Relaxed point defects in InS (P63/mmc)

Each is one defect in a periodic cell, named by the atoms that it adds and removes. Nearby atoms may have rearranged, and its site needn't be the most stable one. Unless it was free, the lattice is the bulk crystal's, which may come from another functional.

One In vacancy (In27S28, charge +1), relaxed in r2SCAN+rVV10:
55
Lattice="7.738 6.7013 0 -1.9345 10.0519 0 0 0 16.309" pbc="T T T"
S 5.869 7.709 1.333
In -0.018 8.693 1.287
S 5.584 14.253 1.321
S 2.112 7.556 1.419
S 3.768 4.136 1.498
S -0.044 4.174 1.455
S 3.744 11.071 1.484
In 5.674 5.576 2.424
In 4.071 8.809 2.523
In 5.866 12.024 2.524
In 1.791 5.275 2.551
In 2.012 12.135 2.934
S -0.101 10.5 2.995
In 5.789 5.695 5.205
In 0.021 9.292 5.217
In 1.995 5.613 5.3
In 3.979 9.132 5.288
In 5.857 12.333 5.295
In 2.083 12.493 5.671
S 1.901 8.007 6.221
S 5.907 14.71 6.257
S 5.705 7.817 6.64
S 3.935 4.713 6.677
S 4.036 11.257 6.686
S 0.051 4.805 6.751
S 0.193 11.224 6.81
In 0.002 2.389 7.028
S -0.03 2.3 9.701
S 5.813 5.628 9.688
S 1.934 5.657 9.682
S -0.019 8.949 9.65
S 3.833 8.975 9.665
S 1.928 12.351 9.656
S 5.792 12.371 9.685
In 0.047 11.163 10.805
In 3.867 11.217 10.828
In 3.862 4.52 10.85
In -0.007 4.606 10.874
In 5.713 7.832 10.883
In 1.91 7.879 10.874
In 5.803 14.589 10.894
In 3.837 4.477 13.638
In 3.833 11.184 13.611
In -0.033 11.258 13.606
In -0.02 4.471 13.665
In 1.956 7.822 13.682
In 5.79 7.838 13.689
In 5.738 14.515 13.692
S -0.009 2.242 14.834
S 1.906 5.59 14.82
S 5.752 5.596 14.824
S 3.853 8.981 14.82
S 1.9 12.289 14.802
S 5.771 12.273 14.802
S -0.02 9.003 14.883

One In vacancy (In27S28, charge +3), relaxed in r2SCAN+rVV10:
55
Lattice="7.738 6.7013 0 -1.9345 10.0519 0 0 0 16.309" pbc="T T T"
In 2.117 5.4 1.165
In 0.072 8.845 1.171
S 6.066 7.794 1.276
S 4.143 4.093 1.372
S 5.772 14.231 1.362
S 4.056 11.158 1.51
S 2.184 7.761 1.738
In 5.911 5.68 2.416
In 4.386 8.921 2.563
S 0.576 4.512 2.921
S -0.115 10.631 2.851
In 2.118 12.082 2.866
In 5.889 12.268 2.905
In 1.58 5.488 5.052
In -0.145 9.319 5.066
In 5.7 5.771 5.184
In 3.92 9.123 5.298
In 1.949 12.445 5.587
In 5.626 12.41 5.642
S 1.724 7.876 5.823
S 3.632 4.762 6.306
S 5.78 14.84 6.363
S 5.514 7.774 6.749
S 0.057 11.2 6.709
S -0.071 4.77 6.806
S 3.778 11.191 6.797
In -0.15 2.324 7.056
S -0.032 8.898 9.646
S -0.064 2.246 9.707
S 1.936 5.616 9.664
S 5.763 5.578 9.713
S 3.813 8.939 9.707
S 1.914 12.324 9.665
S 5.745 12.325 9.681
In -0.02 4.573 10.803
In 0.035 11.118 10.777
In 3.821 4.475 10.88
In 1.889 7.82 10.862
In 5.689 7.783 10.912
In 3.835 11.182 10.863
In 5.778 14.548 10.877
In -0.105 4.389 13.589
In -0.03 11.249 13.573
In 3.898 4.39 13.683
In 1.982 7.838 13.688
In 5.796 7.788 13.719
In 3.841 11.127 13.654
In 5.744 14.451 13.681
S 0.007 2.225 14.841
S 1.893 12.217 14.844
S 5.791 12.225 14.838
S 1.858 5.52 14.867
S 5.781 5.547 14.861
S 3.867 8.926 14.884
S -0.014 8.98 14.864

One In vacancy (In27S28, charge -1), relaxed in r2SCAN+rVV10:
55
Lattice="7.738 6.7013 0 -1.9345 10.0519 0 0 0 16.309" pbc="T T T"
S 1.964 7.815 1.44
S 3.925 4.497 1.477
S 3.853 11.153 1.471
S 5.85 14.483 1.468
S 0.049 4.178 2.141
S -0.22 11.294 2.149
S 6.068 7.983 2.152
In 5.867 5.532 2.727
In 2.02 5.627 2.719
In 0.032 8.857 2.721
In 3.826 8.957 2.73
In 1.994 12.334 2.727
In 5.768 12.276 2.716
In 0.024 2.233 4.12
In 5.867 5.529 5.496
In 2.02 5.622 5.489
In 0.032 8.855 5.496
In 3.823 8.956 5.495
In 1.992 12.327 5.498
In 5.761 12.274 5.49
S 0.046 4.173 6.069
S 6.063 7.978 6.078
S -0.22 11.29 6.084
S 3.921 4.493 6.74
S 5.851 14.474 6.746
S 1.96 7.807 6.774
S 3.857 11.153 6.752
S -0.03 2.243 9.629
S 1.89 5.588 9.683
S 5.776 5.603 9.684
S 3.853 8.936 9.683
S -0.025 8.961 9.682
S 1.899 12.292 9.679
S 5.784 12.291 9.684
In 3.838 4.48 10.844
In 1.909 7.829 10.846
In -0.046 11.197 10.847
In 3.843 11.175 10.843
In 5.783 14.532 10.847
In -0.029 4.448 10.851
In 5.801 7.839 10.851
In -0.03 4.447 13.646
In 3.838 4.481 13.65
In 1.91 7.829 13.649
In 5.8 7.838 13.645
In -0.046 11.194 13.644
In 3.843 11.174 13.648
In 5.782 14.531 13.651
S 1.889 5.589 14.813
S 5.776 5.603 14.813
S 3.852 8.937 14.814
S -0.024 8.959 14.814
S 1.899 12.292 14.812
S 5.782 12.291 14.812
S -0.028 2.24 14.864

One In vacancy (In27S28, charge -3), relaxed in r2SCAN+rVV10:
55
Lattice="7.738 6.7013 0 -1.9345 10.0519 0 0 0 16.309" pbc="T T T"
S 0.026 4.432 1.509
S 3.892 4.451 1.543
S 1.953 7.812 1.538
S 5.857 7.835 1.529
S 0.005 11.184 1.516
S 3.909 11.169 1.548
S 5.815 14.524 1.55
In 1.874 5.529 2.648
In 0.019 9.029 2.649
In 5.815 5.677 2.658
In 3.964 8.882 2.65
In 1.882 12.232 2.66
In 5.915 12.235 2.655
In 0.026 2.21 4.81
In 1.917 5.556 5.456
In 5.808 5.616 5.456
In 3.919 8.9 5.456
In 0.025 8.974 5.457
In 1.932 12.248 5.459
In 5.873 12.267 5.453
S 0.026 4.428 6.617
S 3.89 4.449 6.641
S 1.953 7.807 6.644
S 5.847 7.825 6.616
S 0.016 11.172 6.632
S 3.91 11.163 6.635
S 5.82 14.52 6.634
S -0.025 2.244 9.69
S 1.902 5.593 9.684
S 5.779 5.605 9.682
S 3.852 8.943 9.685
S -0.025 8.954 9.688
S 1.902 12.295 9.686
S 5.784 12.295 9.684
In 1.913 7.831 10.849
In 3.845 11.18 10.849
In -0.023 4.473 10.867
In 3.848 4.482 10.851
In 5.786 7.832 10.87
In -0.027 11.184 10.873
In 5.78 14.532 10.852
In -0.02 4.466 13.679
In 3.854 4.48 13.656
In 1.914 7.828 13.653
In 5.786 7.832 13.68
In -0.027 11.181 13.684
In 3.842 11.18 13.651
In 5.78 14.525 13.655
S 1.915 5.596 14.823
S 5.784 5.593 14.831
S -0.025 8.937 14.825
S 3.839 8.949 14.824
S 1.914 12.3 14.828
S 5.774 12.293 14.823
S -0.026 2.24 14.853

One In vacancy (In27S28, charge +2, atomic moments summing to 0.6 μB), relaxed in r2SCAN+rVV10:
55
Lattice="7.738 6.7013 0 -1.9345 10.0519 0 0 0 16.309" pbc="T T T"
In -0.003 8.719 1.227
S 5.599 14.246 1.324
S 2.09 7.488 1.41
S 5.889 7.742 1.385
S -0.079 4.072 1.493
S 3.775 4.166 1.511
S 3.722 11.068 1.45
In 5.703 5.537 2.452
In 3.963 8.82 2.508
In 5.839 12.014 2.519
In 1.757 5.23 2.581
In 2.003 12.132 2.923
S -0.108 10.505 2.951
In 5.823 5.709 5.242
In 0.026 9.307 5.189
In 1.977 5.605 5.316
In 3.988 9.134 5.298
In 5.867 12.314 5.293
In 2.08 12.483 5.661
S 1.905 8.01 6.183
S 5.932 14.702 6.232
S 3.949 4.717 6.644
S 5.72 7.836 6.62
S 4.036 11.253 6.674
S 0.046 4.817 6.771
S 0.201 11.215 6.802
In 0.026 2.399 7.065
S -0.025 2.301 9.705
S 5.81 5.612 9.678
S 1.94 5.65 9.69
S -0.026 8.947 9.658
S 3.825 8.983 9.65
S 1.933 12.352 9.664
S 5.784 12.373 9.696
In 5.703 7.825 10.842
In 0.055 11.16 10.808
In 3.866 11.212 10.841
In 3.867 4.516 10.864
In -0.01 4.612 10.873
In 1.911 7.879 10.865
In 5.797 14.59 10.906
In 5.801 7.855 13.636
In 3.839 11.191 13.63
In -0.02 11.281 13.607
In -0.026 4.482 13.658
In 3.845 4.492 13.661
In 1.969 7.823 13.675
In 5.734 14.528 13.713
S -0.013 2.247 14.821
S 1.899 5.597 14.824
S 5.754 5.645 14.849
S 3.873 8.97 14.825
S 1.906 12.302 14.823
S 5.777 12.286 14.82
S -0.008 9.016 14.889

One In vacancy (In27S28, charge -2, atomic moments summing to 0.7 μB), relaxed in r2SCAN+rVV10:
55
Lattice="7.738 6.7013 0 -1.9345 10.0519 0 0 0 16.309" pbc="T T T"
S 3.909 4.456 1.487
S 1.969 7.802 1.453
S 3.895 11.15 1.478
S 5.839 14.501 1.485
S 0.047 4.267 1.939
S 5.991 7.916 1.942
S -0.131 11.241 1.931
In 1.992 5.6 2.71
In 5.835 5.554 2.714
In 0.043 8.888 2.707
In 3.861 8.931 2.712
In 1.984 12.277 2.713
In 5.814 12.279 2.712
In 0.026 2.23 4.093
In 1.989 5.605 5.499
In 5.832 5.557 5.497
In 0.043 8.888 5.502
In 3.86 8.924 5.497
In 1.985 12.278 5.496
In 5.817 12.28 5.497
S 0.05 4.263 6.263
S 5.993 7.918 6.263
S -0.131 11.242 6.269
S 3.905 4.458 6.72
S 3.898 11.146 6.724
S 5.838 14.503 6.722
S 1.966 7.804 6.761
S -0.033 2.247 9.639
S 1.886 5.594 9.683
S 5.771 5.609 9.679
S 3.845 8.945 9.687
S -0.029 8.966 9.685
S 1.897 12.302 9.68
S 5.775 12.296 9.689
In 3.836 4.489 10.848
In 1.904 7.832 10.849
In 5.776 14.539 10.847
In -0.033 4.457 10.853
In 5.792 7.842 10.852
In -0.043 11.201 10.851
In 3.835 11.183 10.851
In -0.032 4.458 13.658
In 3.836 4.489 13.66
In 1.901 7.833 13.656
In 5.796 7.841 13.658
In -0.045 11.202 13.659
In 3.836 11.183 13.658
In 5.778 14.541 13.657
S 1.887 5.595 14.825
S 5.772 5.608 14.828
S 3.844 8.942 14.817
S -0.03 8.967 14.824
S 1.897 12.302 14.827
S 5.775 12.299 14.818
S -0.032 2.249 14.873

One S vacancy (In28S27, charge +2), relaxed in r2SCAN+rVV10:
55
Lattice="7.738 6.7013 0 -1.9345 10.0519 0 0 0 16.309" pbc="T T T"
S 0.024 4.469 1.484
S 3.893 4.458 1.493
S 1.959 7.81 1.493
S 5.819 7.803 1.483
S 0.034 11.153 1.483
S 3.895 11.158 1.491
S 5.829 14.511 1.492
In 0.022 2.224 2.64
In 1.959 5.578 2.67
In 5.826 5.572 2.67
In 0.022 8.923 2.671
In 3.887 8.927 2.67
In 1.96 12.277 2.668
In 5.822 12.279 2.67
In 0.02 2.224 5.423
In 1.95 5.571 5.467
In 5.83 5.585 5.466
In 0.022 8.934 5.467
In 3.897 8.921 5.466
In 1.95 12.276 5.464
In 5.828 12.27 5.466
S 0.022 4.434 6.641
S 3.896 4.461 6.638
S 1.958 7.809 6.642
S 5.847 7.821 6.643
S 0.008 11.173 6.64
S 3.892 11.157 6.642
S 5.83 14.509 6.642
S 1.859 5.544 9.604
S 5.757 5.635 9.61
S 3.899 8.917 9.597
S -0.043 9.009 9.593
S 1.904 12.279 9.61
S 5.832 12.287 9.609
In 1.905 7.825 10.719
In 3.825 4.453 10.788
In 3.895 11.168 10.77
In 5.76 14.568 10.772
In -0.028 4.755 11.02
In 5.538 7.683 11.011
In 0.239 11.049 10.998
In 3.842 4.476 13.59
In 1.91 7.825 13.554
In 3.849 11.176 13.575
In 5.776 14.526 13.575
In -0.02 4.489 13.844
In 5.771 7.826 13.835
In -0.021 11.171 13.822
S 5.783 5.544 14.797
S 1.959 5.633 14.803
S -0.026 8.884 14.783
S 3.786 8.97 14.79
S 1.949 12.316 14.792
S 5.729 12.319 14.799
S -0.023 2.244 14.899

One S vacancy (In28S27, charge -2), loosely relaxed in r2SCAN+rVV10:
55
Lattice="7.738 6.7013 0 -1.9345 10.0519 0 0 0 16.309" pbc="T T T"
S 0.024 4.48 1.522
S 3.893 4.465 1.537
S 1.962 7.819 1.541
S 5.817 7.809 1.513
S 0.041 11.152 1.521
S 3.898 11.153 1.545
S 5.83 14.515 1.541
In 0.025 2.228 2.641
In 1.957 5.583 2.705
In 5.825 5.584 2.7
In 0.024 8.932 2.713
In 3.896 8.923 2.714
In 1.959 12.281 2.704
In 5.825 12.281 2.708
In 0.013 2.232 5.435
In 1.943 5.575 5.506
In 5.817 5.585 5.501
In 0.016 8.928 5.514
In 3.883 8.923 5.51
In 1.94 12.286 5.509
In 5.806 12.276 5.506
S 0.005 4.439 6.66
S 3.887 4.472 6.675
S 1.953 7.804 6.678
S 5.846 7.829 6.66
S -0.009 11.176 6.666
S 3.875 11.157 6.674
S 5.814 14.514 6.665
S 0.006 8.788 9.63
S 1.734 5.391 9.721
S 5.75 5.802 9.746
S 3.822 8.847 9.748
S 1.792 12.328 9.662
S 5.581 12.402 9.656
In -0.414 11.179 10.589
In -0.381 4.223 10.75
In 6.235 8.262 10.713
In 3.826 4.503 10.831
In 1.862 7.669 10.844
In 3.688 11.133 10.794
In 5.72 14.608 10.828
In 5.957 7.864 13.498
In 0.146 11.151 13.47
In 0.055 4.487 13.558
In 3.919 4.467 13.646
In 1.952 7.777 13.633
In 3.871 11.177 13.594
In 5.854 14.523 13.624
S 3.933 8.913 14.723
S 0.119 2.248 14.791
S 5.853 5.639 14.774
S 0.043 8.907 14.833
S 5.809 12.281 14.795
S 1.992 5.573 14.859
S 2.02 12.316 14.874

One S vacancy (In28S27, charge -1, atomic moments summing to 0.6 μB), relaxed in r2SCAN+rVV10:
55
Lattice="7.738 6.7013 0 -1.9345 10.0519 0 0 0 16.309" pbc="T T T"
S 0.024 4.479 1.52
S 3.893 4.462 1.541
S 1.959 7.816 1.536
S 5.814 7.805 1.516
S 0.044 11.152 1.525
S 3.894 11.159 1.538
S 5.83 14.514 1.539
In 0.023 2.227 2.643
In 1.955 5.582 2.706
In 5.827 5.581 2.705
In 0.024 8.928 2.713
In 3.893 8.926 2.708
In 1.96 12.279 2.711
In 5.824 12.28 2.706
In 0.019 2.229 5.432
In 1.95 5.575 5.504
In 5.825 5.584 5.502
In 0.019 8.929 5.51
In 3.885 8.924 5.504
In 1.943 12.286 5.51
In 5.813 12.275 5.503
S 0.013 4.436 6.655
S 3.893 4.471 6.677
S 1.956 7.806 6.676
S 5.848 7.83 6.656
S -0.006 11.174 6.665
S 3.878 11.158 6.67
S 5.822 14.511 6.668
S 1.768 5.433 9.705
S 5.82 5.765 9.719
S -0.004 8.898 9.653
S 3.868 8.863 9.721
S 1.814 12.339 9.681
S 5.696 12.309 9.656
In 6.168 8.158 10.748
In -0.311 11.237 10.712
In -0.235 4.167 10.771
In 3.86 4.541 10.814
In 1.881 7.722 10.817
In 3.743 11.146 10.783
In 5.77 14.54 10.814
In 5.888 7.856 13.548
In 0.007 4.45 13.587
In 3.89 4.492 13.611
In 1.931 7.801 13.603
In 0.02 11.188 13.565
In 3.852 11.175 13.577
In 5.818 14.511 13.603
S 3.887 8.927 14.733
S 1.942 5.58 14.801
S 5.828 5.616 14.768
S 0.005 8.93 14.786
S 1.956 12.314 14.798
S 5.786 12.276 14.777
S 0.04 2.246 14.85

One interstitial In atom (In29S28, charge +1), relaxed in r2SCAN+rVV10:
57
Lattice="7.738 6.7013 0 -1.9345 10.0519 0 0 0 16.309" pbc="T T T"
In 1.937 10.079 0.008
S 3.906 4.418 1.563
S 0.034 4.462 1.56
S 5.787 7.818 1.557
S 5.851 14.522 1.556
S 1.952 7.774 1.721
S 3.93 11.162 1.746
S -0.019 11.178 1.753
In 5.833 5.572 2.721
In -0.094 2.273 2.806
In 1.974 5.474 2.8
In 5.923 12.332 2.809
In -0.036 8.889 2.881
In 3.932 8.877 2.885
In 1.964 12.33 2.886
In 5.83 5.592 5.521
In -0.007 2.26 5.587
In 1.953 5.563 5.584
In 0.008 8.935 5.644
In 3.898 8.917 5.648
In 1.964 12.309 5.647
In 5.856 12.317 5.589
S 3.916 4.505 6.747
S 0.006 11.191 6.74
S 3.922 11.177 6.736
S 0.024 4.475 6.766
S 1.949 7.796 6.754
S 5.843 7.791 6.754
S 5.794 14.538 6.759
S -0.039 2.321 9.577
S 1.884 5.609 9.578
S 5.779 5.637 9.562
S -0.053 8.985 9.591
S 3.865 8.972 9.592
S 5.811 12.33 9.565
S 1.913 12.363 9.575
In 3.847 4.549 10.737
In 1.905 7.855 10.682
In 5.811 7.85 10.745
In -0.034 11.241 10.688
In 3.862 11.232 10.683
In 5.751 14.548 10.739
In -0.029 4.522 10.805
In 1.901 7.831 13.442
In -0.065 11.283 13.45
In 3.898 11.276 13.445
In 3.825 4.635 13.521
In 5.894 7.834 13.525
In 5.68 14.528 13.52
In -0.033 4.534 13.605
S -0.065 8.997 14.586
S 3.885 8.986 14.574
S 1.913 12.39 14.61
S 0.011 2.289 14.774
S 5.764 5.644 14.768
S 1.895 5.69 14.761
S 5.753 12.337 14.771

One interstitial In atom (In29S28, charge +3), relaxed in r2SCAN+rVV10:
57
Lattice="7.738 6.7013 0 -1.9345 10.0519 0 0 0 16.309" pbc="T T T"
In 0.007 0.005 0.032
S 0.062 4.395 1.526
S 3.958 4.491 1.534
S 1.923 7.82 1.528
S 3.911 11.144 1.481
S 5.945 7.75 1.695
S -0.062 11.084 1.654
S 5.848 14.627 1.661
In 1.977 5.571 2.707
In 3.829 8.943 2.708
In 5.861 12.197 2.683
In 2.028 12.313 2.688
In 0.114 8.87 2.943
In 0.058 2.308 2.95
In 5.775 5.521 2.953
In 1.984 5.565 5.508
In 3.928 8.896 5.526
In 1.955 12.249 5.513
In 5.859 12.285 5.504
In 0.054 2.238 5.715
In 5.831 5.546 5.717
In 0.069 8.9 5.709
S 3.923 11.153 6.623
S 3.858 4.396 6.722
S 0.043 4.518 6.722
S 2.045 7.766 6.734
S 5.826 7.815 6.77
S 0.082 11.159 6.778
S 5.855 14.455 6.769
S -0.058 2.299 9.604
S 5.715 5.597 9.603
S -0.028 8.933 9.611
S 3.755 8.988 9.646
S 5.757 12.235 9.659
S 1.947 12.355 9.655
S 1.879 5.597 9.758
In -0.03 11.208 10.648
In 5.731 7.854 10.671
In 5.742 14.516 10.667
In -0.061 4.466 10.873
In 3.845 4.5 10.872
In 1.874 7.855 10.854
In 3.819 11.187 10.877
In 5.686 7.878 13.441
In 0.03 11.241 13.411
In 5.736 14.446 13.431
In 3.77 4.442 13.696
In -0.063 4.564 13.692
In 1.969 7.812 13.672
In 3.817 11.182 13.678
S -0.043 2.129 14.71
S 5.86 5.664 14.731
S -0.146 9.013 14.677
S 1.838 12.262 14.849
S 1.886 5.612 14.899
S 3.875 8.934 14.853
S 5.735 12.36 14.855

One interstitial In atom (In29S28, charge -1), relaxed in r2SCAN+rVV10:
57
Lattice="7.738 6.7013 0 -1.9345 10.0519 0 0 0 16.309" pbc="T T T"
In 7.558 6.642 0.028
S 4.223 11.143 1.32
S 1.961 7.721 1.544
S -0.163 11.127 1.497
S 3.973 4.225 1.634
S 0.123 4.422 1.585
S 5.715 7.74 1.814
S 5.858 14.522 1.787
In 2.1 5.465 2.74
In -0.018 2.236 2.832
In 0.197 8.992 2.83
In 3.676 9.118 2.764
In 2.105 11.812 2.765
In 5.914 12.194 2.778
In 5.722 5.422 2.946
In 2.046 5.633 5.535
In 3.946 9.005 5.528
In 2.114 12.552 5.508
In 0.107 2.276 5.594
In 0.08 9.019 5.577
In 5.837 12.3 5.559
In 5.795 5.599 5.696
S 0.085 4.535 6.694
S 2.008 7.873 6.695
S 5.9 7.881 6.743
S 0.149 11.26 6.676
S 5.872 14.537 6.721
S 3.945 11.194 6.754
S 3.864 4.658 6.966
S 1.874 5.607 9.517
S -0.017 2.266 9.579
S 5.744 5.57 9.632
S -0.021 8.915 9.596
S 3.808 8.973 9.576
S 1.925 12.241 9.552
S 5.728 12.269 9.592
In 3.75 4.422 10.695
In -0.03 4.51 10.738
In 5.758 7.847 10.668
In -0.02 11.166 10.7
In 5.774 14.505 10.72
In 1.929 7.788 10.766
In 3.823 11.166 10.817
In 5.689 7.856 13.422
In 3.641 4.436 13.461
In -0.101 4.568 13.521
In -0.03 11.201 13.468
In 5.736 14.511 13.48
In 1.966 7.814 13.553
In 3.799 11.189 13.622
S 5.634 5.57 14.534
S -0.09 2.264 14.602
S -0.044 8.941 14.64
S 1.832 12.296 14.741
S 1.825 5.59 14.754
S 3.872 8.935 14.767
S 5.722 12.356 14.764

One interstitial In atom (In29S28, charge -3), loosely relaxed in r2SCAN+rVV10:
57
Lattice="7.738 6.7013 0 -1.9345 10.0519 0 0 0 16.309" pbc="T T T"
In 1.997 10.53 0.135
S 4.664 10.776 1.082
S 5.742 14.49 1.564
S 3.904 4.174 1.665
S 0.137 4.464 1.68
S 5.576 7.639 1.693
S 1.851 7.809 1.685
S -0.387 11.148 1.799
In 5.801 12.242 2.671
In -0.357 2.255 2.836
In 5.724 5.438 2.814
In 2.093 5.469 2.807
In -0.135 8.889 2.821
In 3.734 9.158 2.76
In 1.943 11.845 2.872
In 3.782 9.056 5.531
In 5.643 12.314 5.462
In -0.145 2.291 5.592
In 5.675 5.605 5.603
In 1.91 5.661 5.571
In -0.116 8.996 5.576
In 1.629 12.515 5.582
S -0.109 4.58 6.661
S 1.852 7.921 6.704
S 5.663 7.861 6.747
S 3.714 11.286 6.681
S 5.71 14.508 6.7
S -0.211 11.167 6.815
S 3.766 4.652 6.926
S 5.857 5.503 9.423
S -0.015 2.322 9.598
S 1.917 5.624 9.614
S 0.019 8.939 9.634
S 1.931 12.34 9.562
S 5.863 12.274 9.624
S 3.932 8.905 9.651
In 3.923 4.546 10.695
In -0.016 11.228 10.685
In 5.778 14.519 10.747
In 5.902 7.676 10.84
In 1.986 7.84 10.783
In 3.868 11.184 10.766
In 0.019 4.486 10.877
In 4.435 10.874 13.444
In 0.155 11.291 13.436
In 4.02 4.683 13.479
In 5.724 14.66 13.516
In 1.925 7.791 13.551
In 5.944 8.312 13.597
In 0.078 4.495 13.658
S 2.253 12.367 14.356
S -0.007 9.029 14.602
S 5.85 5.868 14.691
S 2.056 5.602 14.771
S 5.931 12.469 14.757
S 0.363 2.302 14.869
S 3.616 8.925 14.934

One interstitial In atom (In29S28, charge +2, atomic moments summing to 0.7 μB), relaxed in r2SCAN+rVV10:
57
Lattice="7.738 6.7013 0 -1.9345 10.0519 0 0 0 16.309" pbc="T T T"
In 1.936 10.082 0.009
S 3.907 4.421 1.54
S 0.025 4.466 1.509
S 5.783 7.829 1.535
S 5.859 14.54 1.538
S 1.954 7.865 1.678
S 0.056 11.145 1.706
S 3.855 11.135 1.689
In -0.069 2.269 2.743
In 1.968 5.501 2.733
In 5.831 5.582 2.709
In 5.895 12.328 2.741
In -0.046 8.89 2.91
In 3.949 8.884 2.906
In 1.966 12.357 2.911
In 0.013 2.241 5.546
In 1.958 5.589 5.538
In 5.83 5.593 5.508
In 5.825 12.3 5.544
In 0.008 8.934 5.673
In 3.905 8.923 5.672
In 1.965 12.315 5.674
S 0.024 4.476 6.686
S 3.902 4.527 6.728
S 5.866 7.793 6.738
S 0.003 11.196 6.748
S 5.784 14.509 6.734
S 1.956 7.79 6.758
S 3.924 11.181 6.752
S -0.067 2.319 9.592
S 1.9 5.585 9.601
S 5.773 5.632 9.644
S -0.056 8.979 9.574
S 3.866 8.969 9.579
S 1.905 12.371 9.571
S 5.823 12.36 9.592
In 3.861 11.233 10.65
In 1.904 7.85 10.653
In -0.044 11.236 10.659
In -0.029 4.52 10.82
In 3.84 4.519 10.792
In 5.787 7.868 10.782
In 5.78 14.568 10.786
In 1.902 7.804 13.415
In -0.08 11.278 13.426
In 3.912 11.27 13.415
In -0.029 4.524 13.62
In 3.829 4.609 13.594
In 5.87 7.839 13.583
In 5.713 14.532 13.589
S 0.015 9.025 14.642
S 3.811 9.015 14.621
S 1.914 12.298 14.651
S 0.017 2.278 14.794
S 5.774 5.641 14.816
S 1.893 5.689 14.788
S 5.745 12.32 14.789

One interstitial S atom (In28S29, charge +2), relaxed in r2SCAN+rVV10:
57
Lattice="7.738 6.7013 0 -1.9345 10.0519 0 0 0 16.309" pbc="T T T"
In -0.02 8.957 1.032
S 5.721 14.269 0.975
S 5.782 8.034 1.308
S 2.082 7.78 1.412
S -0.015 11.363 1.383
S 0.004 4.488 1.501
S 3.83 4.47 1.537
S 3.902 11.221 1.515
In 5.906 5.68 2.032
In -0.054 2.222 2.688
In 1.88 5.612 2.689
In 3.886 9.004 2.679
In 1.966 12.269 2.686
In 5.854 12.381 2.674
S 5.259 15.785 4.084
In -0.059 2.213 5.443
In 1.875 5.609 5.45
In 1.956 12.271 5.449
In 3.881 9.003 5.468
In 5.85 12.39 5.463
In 5.901 5.674 6.141
S -0.003 4.484 6.63
S 3.82 4.466 6.61
S 3.895 11.227 6.619
S 2.076 7.777 6.727
S 5.781 8.036 6.837
S -0.021 11.359 6.753
In -0.024 8.956 7.126
S 5.722 14.261 7.181
S 0.014 2.24 9.636
S 1.935 5.572 9.63
S 3.87 8.936 9.642
S 1.962 12.303 9.627
S 5.799 5.624 9.682
S 5.805 12.232 9.736
S 0.027 8.961 9.774
In 0.036 4.452 10.847
In 3.866 4.47 10.826
In 2.033 7.753 10.841
In 5.824 7.87 10.839
In 0.026 11.298 10.843
In 5.743 14.472 10.838
In 3.836 11.14 10.851
In 0.039 4.451 13.61
In 3.868 4.469 13.627
In 2.037 7.752 13.619
In 5.825 7.869 13.618
In 3.839 11.141 13.61
In 0.028 11.299 13.621
In 5.746 14.474 13.622
S 0.032 8.961 14.682
S 5.809 12.233 14.725
S 0.013 2.24 14.823
S 1.939 5.569 14.828
S 5.799 5.623 14.774
S 3.873 8.937 14.816
S 1.965 12.306 14.832

One interstitial S atom (In28S29, charge +4), relaxed in r2SCAN+rVV10:
57
Lattice="7.738 6.7013 0 -1.9345 10.0519 0 0 0 16.309" pbc="T T T"
S 5.632 7.942 1.033
In 0.032 8.825 0.985
S 5.765 14.133 1.033
S 2.089 7.605 1.396
S 0.075 11.238 1.35
S 3.776 4.343 1.473
S 3.896 11.145 1.463
S -0.027 4.206 1.848
In 5.853 5.588 1.755
In -0.138 1.78 2.422
In 3.877 8.913 2.589
In 2.012 12.203 2.702
In 5.776 12.257 2.728
In 1.932 5.49 2.754
S 7.178 6.353 3.808
In 3.934 9.118 5.376
In 1.987 5.692 5.478
In 2.044 12.403 5.452
In 5.802 12.405 5.496
In 6.03 5.886 5.956
S -0.162 11.218 6.071
S 3.976 4.59 6.556
S 2.192 7.872 6.714
S 3.886 11.255 6.674
S 0.041 4.858 6.827
S 5.606 8.051 6.983
S 5.735 14.43 7.01
In 0.089 9 7.135
In 0.042 2.459 7.252
S 1.948 5.582 9.594
S 5.776 5.628 9.636
S 3.862 8.974 9.645
S 1.939 12.318 9.557
S 0.012 8.996 9.725
S 5.811 12.278 9.652
S 0.044 2.258 9.781
In 3.858 4.467 10.816
In 2.016 7.769 10.805
In 3.852 11.196 10.808
In 5.709 14.501 10.807
In 0.028 4.61 10.878
In 5.716 7.806 10.869
In 0.162 11.256 10.915
In 0.016 4.449 13.63
In 3.837 4.437 13.623
In 1.996 7.713 13.578
In 5.796 7.833 13.643
In 3.82 11.149 13.568
In 5.724 14.429 13.591
In 0.032 11.264 13.683
S -0.001 8.906 14.672
S 3.819 8.934 14.745
S 5.782 12.21 14.725
S -0.006 2.224 14.799
S 1.921 5.554 14.828
S 5.788 5.572 14.773
S 1.97 12.29 14.844
